Relaxed structures from a DFT study of the aqueous cleavage of the Si-O bond of SiF2-O in the ring SiF2O(SiH2O)4 (a cluster model of SiO2) by water (helped by H3PO4); 3 further explicit waters

They can include metastable forms and fragments. Learned potentials proposed many of the starting structures.

The reactants' complex (2 F, 19 H, 13 O, 1 P and 5 Si atoms, singlet), relaxed in B3LYP-D4 in a continuum of water:
40
pbc="F F F"
F 3.118 -0.751 -2.718
Si 2.752 0.316 -1.584
F 4.026 1.271 -1.501
O 2.604 -0.463 -0.208
Si 2.249 -1.319 1.138
O 0.931 -2.261 0.826
Si 0.322 -3.07 -0.484
O -0.132 -1.993 -1.619
Si -1.235 -1.291 -2.604
O -0.975 0.32 -2.643
Si 0.025 1.606 -2.634
O 1.501 1.166 -2.064
O 0.245 4.54 0.63
O -2.625 0.565 0.302
P -1.525 1.291 1.143
O -1.739 2.761 1.174
O -0.166 0.85 0.496
O -1.563 0.711 2.611
O -3.213 -1.855 0.934
O 1.865 2.386 0.843
O -1.126 -1.895 2.714
H 1.918 -0.417 2.249
H 3.403 -2.186 1.434
H 1.387 -3.922 -1.047
H -0.84 -3.841 -0.005
H -1.056 -1.836 -3.965
H -2.596 -1.537 -2.09
H -0.527 2.665 -1.778
H 0.215 2.07 -4.022
H 1.411 3.266 0.778
H 0.158 4.835 -0.29
H -2.838 -0.412 0.519
H -0.336 -2.114 2.178
H 0.644 1.441 0.692
H -3.096 -2.495 0.215
H -1.366 -0.271 2.701
H 2.248 2.353 1.733
H -0.528 3.941 0.783
H -1.021 -2.353 3.562
H -2.518 -2.069 1.599

The products' complex (2 F, 19 H, 13 O, 1 P and 5 Si atoms, singlet), relaxed in B3LYP-D4 in a continuum of water:
40
pbc="F F F"
F 2.982 -1.301 2.91
Si 1.419 -1.256 3.262
F 1.376 -1.483 4.843
O 0.719 -2.502 2.543
Si -0.442 -3.116 1.551
O -1.374 -1.899 1.015
Si -2.487 -0.947 0.309
O -2.088 -0.727 -1.284
Si -1.52 -1.66 -2.527
O 0.01 -2.131 -2.214
Si 1.567 -1.758 -1.853
O 1.691 -1.147 -0.335
O 3.771 0.495 0.488
O 2.305 2.573 0.243
P 0.793 2.287 0.026
O 0.346 0.946 0.534
O 0.553 2.41 -1.524
O 0.082 3.481 0.74
O -1.986 1.986 -2.034
O 0.787 0.182 2.979
O -2.424 3.607 0.164
H 0.22 -3.794 0.425
H -1.258 -4.046 2.354
H -2.52 0.376 0.948
H -3.798 -1.626 0.366
H -1.563 -0.814 -3.733
H -2.351 -2.873 -2.646
H 2.361 -3 -1.874
H 2.047 -0.779 -2.855
H 3.963 0.295 1.418
H 3.155 -0.219 0.198
H 2.912 1.746 0.362
H -2.346 2.137 -2.922
H -0.402 2.246 -1.807
H 1.113 -0.378 -0.067
H -2.144 1.04 -1.827
H -0.92 3.573 0.541
H 0.599 0.502 2.043
H -2.716 4.496 -0.091
H -2.434 3.077 -0.668

An intermediate (2 F, 19 H, 13 O, 1 P and 5 Si atoms, singlet), relaxed in B3LYP-D4 in a continuum of water:
40
pbc="F F F"
F 2.276 -0.203 -2.296
Si 2.001 0.473 -0.754
F 1.682 1.263 0.811
O 2.228 -0.97 0
Si 1.862 -2.074 1.126
O 0.334 -2.661 0.877
Si -0.6 -3.257 -0.348
O -0.258 -2.468 -1.729
Si -0.398 -1.964 -3.275
O -0.675 -0.35 -3.317
Si -0.261 1.096 -2.674
O 0.421 0.886 -1.182
O 0.828 3.834 0.363
O -1.487 0.009 0.444
P -1.677 0.672 1.855
O -2.397 1.981 1.799
O -0.249 0.771 2.514
O -2.479 -0.335 2.717
O -1.677 3.788 0.224
O 3.249 1.552 -0.926
O -1.32 -2.553 3.186
H 1.862 -1.502 2.485
H 2.826 -3.186 1
H -0.276 -4.688 -0.522
H -2.007 -3.058 0.041
H 0.852 -2.28 -3.991
H -1.564 -2.618 -3.904
H -1.501 1.865 -2.45
H 0.666 1.808 -3.573
H 1.174 2.942 0.583
H 1.132 4.419 1.075
H -0.764 0.386 -0.136
H -0.669 -2.643 2.458
H 0.504 0.98 1.9
H -2.003 3.026 0.867
H -2.015 -1.233 2.927
H 3.731 1.458 -1.76
H -1.935 3.545 -0.684
H -0.792 -2.518 4
H -0.626 3.811 0.27

An intermediate (2 F, 19 H, 13 O, 1 P and 5 Si atoms, singlet), relaxed in B3LYP-D4 in a continuum of water:
40
pbc="F F F"
F 2.664 0.963 -2.013
Si 2.239 0.502 -0.513
F 3.839 0.368 -0.05
O 1.865 -1.071 -0.329
Si 1.687 -2.426 0.549
O 0.086 -2.835 0.598
Si -1.142 -3.139 -0.469
O -0.83 -2.415 -1.897
Si 0.013 -2.058 -3.251
O 0.072 -0.426 -3.429
Si -0.162 0.984 -2.639
O 0.465 0.841 -1.087
O 0.515 3.905 -0.199
O -1.287 0.226 0.532
P -1.453 0.766 1.921
O -2.395 2.003 1.995
O -0.049 1.144 2.54
O -2.106 -0.215 2.933
O -2.146 3.61 0.049
O 1.891 1.6 0.703
O -0.934 -2.465 3.243
H 2.106 -2.207 1.945
H 2.436 -3.513 -0.111
H -1.218 -4.6 -0.674
H -2.385 -2.597 0.099
H 1.39 -2.576 -3.133
H -0.692 -2.614 -4.421
H -1.599 1.24 -2.439
H 0.525 2.062 -3.36
H 0.99 3.129 0.166
H 0.847 4.666 0.302
H -0.27 0.594 -0.36
H -0.532 -2.67 2.373
H 0.664 1.341 1.873
H -2.311 2.661 1.196
H -1.619 -1.11 3.075
H 2.654 1.819 1.263
H -2.464 3.195 -0.768
H -0.188 -2.408 3.862
H -1.164 3.727 -0.075
